Relaxed crystal structures

Fe4SnSe3S2 (I4/mmm), relaxed in r2SCAN+rVV10:
{"group": "I4/mmm", "cell": {"a": 3.943, "c": 27.27}, "sites": [["Fe", "8g", 0, 0.5, 0.1623], ["Sn", "2a", 0, 0, 0], ["Se", "2b", 0, 0, 0.5], ["Se", "4e", 0, 0, 0.11], ["S", "4e", 0, 0, 0.2945]]}

Fe4SnSe3S2 (P4/nmm), relaxed in r2SCAN+rVV10:
{"group": "P4/nmm", "origin": 2, "cell": {"a": 3.946, "c": 27.266}, "sites": [["Fe", "4f", 0.75, 0.25, 0.0887], ["Fe", "4f", 0.75, 0.25, 0.2775], ["Sn", "2c", 0.25, 0.25, 0.4356], ["Se", "2c", 0.25, 0.25, 0.2257], ["Se", "2c", 0.25, 0.25, 0.537], ["Se", "2c", 0.25, 0.25, 0.6705], ["S", "2c", 0.25, 0.25, 0.0447], ["S", "2c", 0.25, 0.25, 0.8672]]}

Fe4SnSe3S2 (P1), relaxed in r2SCAN+rVV10:
{"group": "P1", "cell": {"a": 3.891, "b": 15.278, "c": 22.438, "alpha": 90.25, "beta": 90.01, "gamma": 92.23}, "sites": [["Fe", "1a", 0, 0, 0], ["Fe", "1a", 0.0001, 0.0014, 0.2206], ["Fe", "1a", 0.0005, 0.249, 0.7658], ["Fe", "1a", 0, 0.2505, 0.0001], ["Fe", "1a", 0.0002, 0.5018, 0.223], ["Fe", "1a", 0.0013, 0.2524, 0.2203], ["Fe", "1a", 0.499, 0.6236, 0.7646], ["Fe", "1a", 0.4985, 0.8731, 0.7662], ["Fe", "1a", 0.4991, 0.8766, 0.2235], ["Fe", "1a", 0.5004, 0.1242, 0.7683], ["Fe", "1a", 0.5, 0.1252, 0.0019], ["Fe", "1a", 0.5001, 0.3742, 0.7669], ["Fe", "1a", 0.4999, 0.3756, 0.002], ["Fe", "1a", 0.4999, 0.6253, 0.0022], ["Fe", "1a", 0.5, 0.6265, 0.2256], ["Fe", "1a", 0.5, 0.8749, 0.002], ["Fe", "1a", 0.5005, 0.1269, 0.2217], ["Fe", "1a", 0.5009, 0.3766, 0.224], ["Fe", "1a", 0.9983, 0.7487, 0.763], ["Fe", "1a", 0.9995, 0.7511, 0.2229], ["Fe", "1a", 0.9991, 0.999, 0.766], ["Fe", "1a", 0.9998, 0.4984, 0.7632], ["Fe", "1a", 0.9999, 0.5005, 0.9998], ["Fe", "1a", 0.9999, 0.75, 0.9998], ["Sn", "1a", 0.4737, 0.8753, 0.429], ["Sn", "1a", 0.4789, 0.5366, 0.4294], ["Sn", "1a", 0.4797, 0.203, 0.4256], ["Sn", "1a", 0.9747, 0.7096, 0.5571], ["Sn", "1a", 0.9764, 0.04, 0.561], ["Sn", "1a", 0.9815, 0.3678, 0.5628], ["Se", "1a", 0.0006, 0.1244, 0.8319], ["Se", "1a", 0.0013, 0.1274, 0.286], ["Se", "1a", 0.0006, 0.3754, 0.8307], ["Se", "1a", 0.0008, 0.3759, 0.2883], ["Se", "1a", 0.4578, 0.5845, 0.5457], ["Se", "1a", 0.4594, 0.9149, 0.5477], ["Se", "1a", 0.4647, 0.2452, 0.5433], ["Se", "1a", 0.4979, 0.749, 0.6987], ["Se", "1a", 0.4992, 0.4971, 0.6992], ["Se", "1a", 0.4997, 0.9995, 0.7018], ["Se", "1a", 0.5007, 0.2479, 0.7017], ["Se", "1a", 0.9566, 0.7499, 0.4391], ["Se", "1a", 0.9622, 0.4136, 0.4463], ["Se", "1a", 0.9626, 0.0794, 0.4424], ["Se", "1a", 0.9984, 0.8728, 0.8302], ["Se", "1a", 0.9992, 0.6242, 0.8287], ["Se", "1a", 0.9994, 0.8781, 0.2881], ["Se", "1a", 0.9996, 0.6269, 0.29], ["S", "1a", 0.0001, 0.1256, 0.0563], ["S", "1a", 0.0001, 0.376, 0.0564], ["S", "1a", 0, 0.8752, 0.0564], ["S", "1a", 0.4992, 0.7503, 0.1688], ["S", "1a", 0.4999, 0.0005, 0.1667], ["S", "1a", 0.5, 0.2502, 0.9455], ["S", "1a", 0.4999, 0.5002, 0.9453], ["S", "1a", 0.5003, 0.502, 0.1689], ["S", "1a", 0.4998, 0.7496, 0.9453], ["S", "1a", 0.4999, 0.9996, 0.9455], ["S", "1a", 0.5015, 0.2525, 0.1666], ["S", "1a", 1, 0.6256, 0.0565]]}

Fe4SnSe3S2 (C2/c), relaxed in r2SCAN+rVV10:
{"group": "C2/c", "cell": {"a": 8.312, "b": 12.742, "c": 8.485, "beta": 90.71}, "sites": [["Fe", "8f", 0.0933, 0.241, 0.0614], ["Fe", "8f", 0.1958, 0.2389, 0.3448], ["Sn", "4e", 0, 0.462, 0.25], ["Se", "4e", 0, 0.1051, 0.25], ["Se", "8f", 0.1979, 0.1387, 0.8471], ["S", "8f", 0.1012, 0.3543, 0.5347]]}

Fe4SnSe3S2 (P21/m), relaxed in r2SCAN+rVV10:
{"group": "P2_1/m", "cell": {"a": 19.407, "b": 3.884, "c": 6.444, "beta": 117.76}, "sites": [["Fe", "2e", 0.3249, 0.25, 0.8496], ["Fe", "2e", 0.2234, 0.75, 0.8711], ["Fe", "2e", 0.1293, 0.25, 0.9117], ["Fe", "2e", 0.0453, 0.75, 0.9776], ["Sn", "2e", 0.4319, 0.25, 0.6423], ["Se", "2e", 0.4561, 0.25, 0.1937], ["Se", "2e", 0.2775, 0.75, 0.6073], ["Se", "2e", 0.269, 0.25, 0.123], ["S", "2e", 0.0896, 0.75, 0.7012], ["S", "2e", 0.0877, 0.25, 0.191]]}

Fe4SnSe3S2 (P1), relaxed in r2SCAN+rVV10:
{"group": "P1", "cell": {"a": 3.884, "b": 7.549, "c": 29.945, "alpha": 87.12, "beta": 89.81, "gamma": 87.7}, "sites": [["Fe", "1a", 0, 0, 0], ["Fe", "1a", 0, 0.4994, 0.0001], ["Fe", "1a", 0.4939, 0.1449, 0.5256], ["Fe", "1a", 0.4952, 0.6455, 0.5252], ["Fe", "1a", 0.4964, 0.1805, 0.3478], ["Fe", "1a", 0.4964, 0.6805, 0.3478], ["Fe", "1a", 0.4981, 0.2139, 0.1802], ["Fe", "1a", 0.4981, 0.7139, 0.1802], ["Fe", "1a", 0.5001, 0.249, 0.0026], ["Fe", "1a", 0.4998, 0.7496, 0.0023], ["Fe", "1a", 0.9943, 0.3953, 0.523], ["Fe", "1a", 0.9948, 0.8958, 0.5228], ["Fe", "1a", 0.9964, 0.431, 0.3454], ["Fe", "1a", 0.9964, 0.931, 0.3454], ["Fe", "1a", 0.9982, 0.4644, 0.1777], ["Fe", "1a", 0.9982, 0.9644, 0.1777], ["Sn", "1a", 0.3387, 0.8549, 0.6704], ["Sn", "1a", 0.3614, 0.4504, 0.8065], ["Sn", "1a", 0.8013, 0.3593, 0.6715], ["Sn", "1a", 0.8334, 0.9573, 0.8058], ["Se", "1a", 0.3085, 0.1723, 0.7185], ["Se", "1a", 0.338, 0.7722, 0.8516], ["Se", "1a", 0.4947, 0.4046, 0.4753], ["Se", "1a", 0.4955, 0.9058, 0.4751], ["Se", "1a", 0.5001, 0.01, 0.952], ["Se", "1a", 0.5008, 0.5086, 0.9523], ["Se", "1a", 0.8481, 0.6784, 0.7198], ["Se", "1a", 0.8727, 0.2743, 0.8546], ["Se", "1a", 0.9931, 0.1349, 0.5739], ["Se", "1a", 0.9949, 0.636, 0.5736], ["Se", "1a", 0.9993, 0.7399, 0.0504], ["Se", "1a", 0.9996, 0.2395, 0.0506], ["S", "1a", 0.4968, 0.4391, 0.3047], ["S", "1a", 0.4968, 0.9391, 0.3047], ["S", "1a", 0.4986, 0.4725, 0.1369], ["S", "1a", 0.4986, 0.9725, 0.137], ["S", "1a", 0.996, 0.1724, 0.3887], ["S", "1a", 0.996, 0.6723, 0.3888], ["S", "1a", 0.9977, 0.2058, 0.221], ["S", "1a", 0.9977, 0.7057, 0.221]]}

Fe4SnSe3S2 (Cmcm), relaxed in r2SCAN+rVV10:
{"group": "Cmcm", "cell": {"a": 3.951, "b": 107.977, "c": 3.956}, "sites": [["Sn", "4c", 0, 0.0131, 0.25], ["Se", "4c", 0, 0.4806, 0.25], ["Se", "4c", 0, 0.0387, 0.25], ["Sn", "4c", 0, 0.4547, 0.25], ["Se", "4c", 0, 0.072, 0.25], ["Fe", "4c", 0, 0.9149, 0.25], ["Fe", "4c", 0, 0.5852, 0.25], ["Se", "4c", 0, 0.4018, 0.25], ["Se", "4c", 0, 0.1223, 0.25], ["Fe", "4c", 0, 0.8646, 0.25], ["Fe", "4c", 0, 0.6354, 0.25], ["Se", "4c", 0, 0.3515, 0.25], ["S", "4c", 0, 0.1719, 0.25], ["Fe", "4c", 0, 0.817, 0.25], ["Fe", "4c", 0, 0.683, 0.25], ["S", "4c", 0, 0.3059, 0.25], ["S", "4c", 0, 0.2166, 0.25], ["Fe", "4c", 0, 0.7724, 0.25], ["Fe", "4c", 0, 0.7277, 0.25], ["S", "4c", 0, 0.2613, 0.25]]}

Fe4SnSe3S2 (P-1), relaxed in r2SCAN+rVV10:
{"group": "P-1", "cell": {"a": 3.911, "b": 7.52, "c": 29.739, "alpha": 85.86, "beta": 87.15, "gamma": 87.85}, "sites": [["Fe", "2i", 0.155, 0.0509, 0.265], ["Fe", "2i", 0.1556, 0.5513, 0.265], ["Fe", "2i", 0.2192, 0.101, 0.086], ["Fe", "2i", 0.2192, 0.601, 0.086], ["Fe", "2i", 0.2795, 0.148, 0.9174], ["Fe", "2i", 0.2795, 0.648, 0.9174], ["Fe", "2i", 0.3433, 0.698, 0.7382], ["Fe", "2i", 0.3437, 0.1977, 0.7385], ["Sn", "2i", 0.2314, 0.0895, 0.5391], ["Sn", "2i", 0.2741, 0.4123, 0.4611], ["Se", "2i", 0.2014, 0.7453, 0.5852], ["Se", "2i", 0.289, 0.755, 0.4139], ["Se", "2i", 0.2979, 0.4124, 0.866], ["Se", "2i", 0.2979, 0.9123, 0.866], ["Se", "2i", 0.3616, 0.4616, 0.687], ["Se", "2i", 0.3621, 0.9629, 0.6869], ["S", "2i", 0.1712, 0.3132, 0.2214], ["S", "2i", 0.1706, 0.8134, 0.2212], ["S", "2i", 0.2349, 0.3632, 0.0423], ["S", "2i", 0.2349, 0.8632, 0.0423]]}
